Relaxed structures: RaCuB2O5

One point defect at a time was put into RaCuB2O5: B vacancy; Cu interstitial. The perfect cell has 27 atoms. Its lattice was held, and the atoms relaxed.

RaCuB2O5 (C2), spin-polarized, relaxed in r2SCAN+rVV10:
{"group": "C2", "cell": {"a": 6.538, "b": 9.196, "c": 4.103, "beta": 96.16}, "sites": [["B", "4c", 0.1777, 0.6904, 0.4073], ["Cu", "2b", 0, 0.4053, 0.5], ["O", "2b", 0, 0.7605, 0.5], ["O", "4c", 0.1868, 0.2702, 0.7441], ["O", "4c", 0.2107, 0.5464, 0.4664], ["Ra", "2a", 0, 0.9973, 0]]}

A neutral B vacancy in RaCuB2O5 (C2), 27-atom cell, spin-polarized, relaxed in r2SCAN:
26
Lattice="-3.7279 4.6108 4.1501 -3.7279 -4.6108 4.1501 6.0699 0 4.1811" pbc="T T T"
O 1.661 0.421 2.145
O -2.372 -2.142 3.127
Ra -0.376 -0.257 4.26
O 1.889 -1.977 5.043
O -1.813 2.535 5.294
B -2.772 1.755 5.853
B 3.778 1.769 5.949
O -2.573 0.426 6.049
Cu -3.973 -0.882 6.207
O -3.988 2.377 6.209
O 2.54 2.402 6.238
Cu -0.731 3.798 6.172
Cu 2.621 -0.88 6.293
O 4.004 0.474 6.289
O -0.653 -2.215 6.351
O -5.385 0.411 6.362
O 1.196 0.408 6.499
B -1.823 -2.84 6.575
B -5.177 1.725 6.615
B 1.347 1.752 6.578
O 0.315 2.51 7.035
O -2.897 -2.189 7.13
Ra 2.231 -4.479 8.32
Ra -1.015 -0.053 8.344
O 0.969 -2.114 9.429
O -3.197 0.405 10.361

A neutral B vacancy in RaCuB2O5 (C2), 27-atom cell, spin-polarized, relaxed in PBEsol:
26
Lattice="-3.7082 4.5861 4.1632 -3.7082 -4.5861 4.1632 6.0008 0 4.1612" pbc="T T T"
O 1.626 0.435 2.139
O -2.372 -2.138 3.159
Ra -0.375 -0.286 4.273
O 1.835 -1.991 5.059
O -1.798 2.517 5.281
B -2.757 1.747 5.857
B 3.729 1.745 5.911
O -2.555 0.411 6.045
Cu -3.959 -0.877 6.225
O 3.952 0.436 6.231
O -3.968 2.372 6.24
O 2.502 2.387 6.214
Cu -0.729 3.797 6.161
Cu 2.564 -0.889 6.263
O -0.681 -2.153 6.371
O -5.371 0.4 6.371
O 1.144 0.395 6.529
B -1.839 -2.805 6.592
B -5.156 1.716 6.638
B 1.312 1.744 6.588
O 0.292 2.51 7.068
O -2.916 -2.164 7.173
Ra 2.186 -4.456 8.299
Ra -1.052 -0.033 8.357
O 0.951 -2.117 9.406
O -3.167 0.423 10.354

A neutral B vacancy in RaCuB2O5 (C2), 27-atom cell, spin-polarized, relaxed in r2SCAN+rVV10:
26
Lattice="-3.7266 4.5978 4.0641 -3.7266 -4.5978 4.0641 6.0797 0 4.1053" pbc="T T T"
O 1.668 0.418 2.096
O -2.359 -2.133 3.095
Ra -0.357 -0.246 4.174
O 1.892 -1.989 4.951
O -1.807 2.525 5.145
B -2.77 1.751 5.708
B 3.784 1.769 5.841
O -2.571 0.424 5.908
Cu -0.728 3.785 6.028
Cu -3.967 -0.881 6.079
O -3.987 2.378 6.06
O 2.547 2.403 6.133
O -0.64 -2.209 6.232
Cu 2.631 -0.884 6.194
O -5.375 0.409 6.241
O 4.006 0.473 6.18
B -1.814 -2.833 6.448
O 1.213 0.401 6.398
B -5.167 1.723 6.488
B 1.356 1.747 6.464
O 0.31 2.5 6.901
O -2.891 -2.186 7.002
Ra 2.235 -4.468 8.153
Ra -1.011 -0.05 8.179
O 0.976 -2.104 9.232
O -3.2 0.411 10.128

A neutral Cu interstitial in RaCuB2O5 (C2), 27-atom cell, spin-polarized, relaxed in r2SCAN:
28
Lattice="-3.7279 4.6108 4.1501 -3.7279 -4.6108 4.1501 6.0699 0 4.1811" pbc="T T T"
O 1.74 0.378 2.628
O -2.345 -2.075 3.138
Ra -0.595 -0.005 4.167
Cu 2.811 0.107 4.159
O 1.354 -2.094 5.048
O -1.813 2.534 5.157
B 0.487 -2.865 5.739
O 3.893 0.38 5.688
B 3.789 1.761 5.757
B -2.746 1.835 5.85
O -0.75 -2.255 6.123
O -2.548 0.523 6.148
Cu -0.502 3.62 6.053
Cu -3.945 -0.79 6.223
O -3.942 2.49 6.222
O -5.339 0.525 6.299
Cu 2.418 -0.988 6.42
O 1.131 0.454 6.407
O 2.66 2.355 6.352
B -5.139 1.837 6.595
B -1.881 -2.851 6.715
B 1.424 1.745 6.735
O -2.869 -2.075 7.193
O 0.56 2.516 7.429
Ra -7.295 -0.005 8.278
Ra -0.907 0.044 8.313
O 1.053 -2.077 9.43
O -2.948 0.453 10.214

A neutral Cu interstitial in RaCuB2O5 (C2), 27-atom cell, spin-polarized, relaxed in PBEsol:
28
Lattice="-3.7082 4.5861 4.1632 -3.7082 -4.5861 4.1632 6.0008 0 4.1612" pbc="T T T"
O 1.705 0.362 2.632
O -2.348 -2.052 3.157
Ra -0.61 -0.008 4.176
Cu 2.777 0.108 4.15
O 1.326 -2.09 5.019
O -1.802 2.532 5.151
B 0.466 -2.851 5.742
O 3.851 0.362 5.665
B 3.738 1.754 5.726
B -2.733 1.834 5.859
O -0.765 -2.235 6.13
Cu -0.52 3.601 6.087
Cu -3.929 -0.783 6.239
O -2.524 0.52 6.156
O -3.928 2.492 6.236
O -5.334 0.52 6.32
O 2.617 2.35 6.342
Cu 2.371 -0.985 6.38
O 1.077 0.442 6.395
B -5.124 1.835 6.614
B -1.887 -2.832 6.743
B 1.385 1.735 6.727
O -2.879 -2.067 7.241
O 0.524 2.496 7.448
Ra -7.248 -0.009 8.295
Ra -0.927 0.041 8.317
O 1.024 -2.068 9.396
O -2.935 0.442 10.236
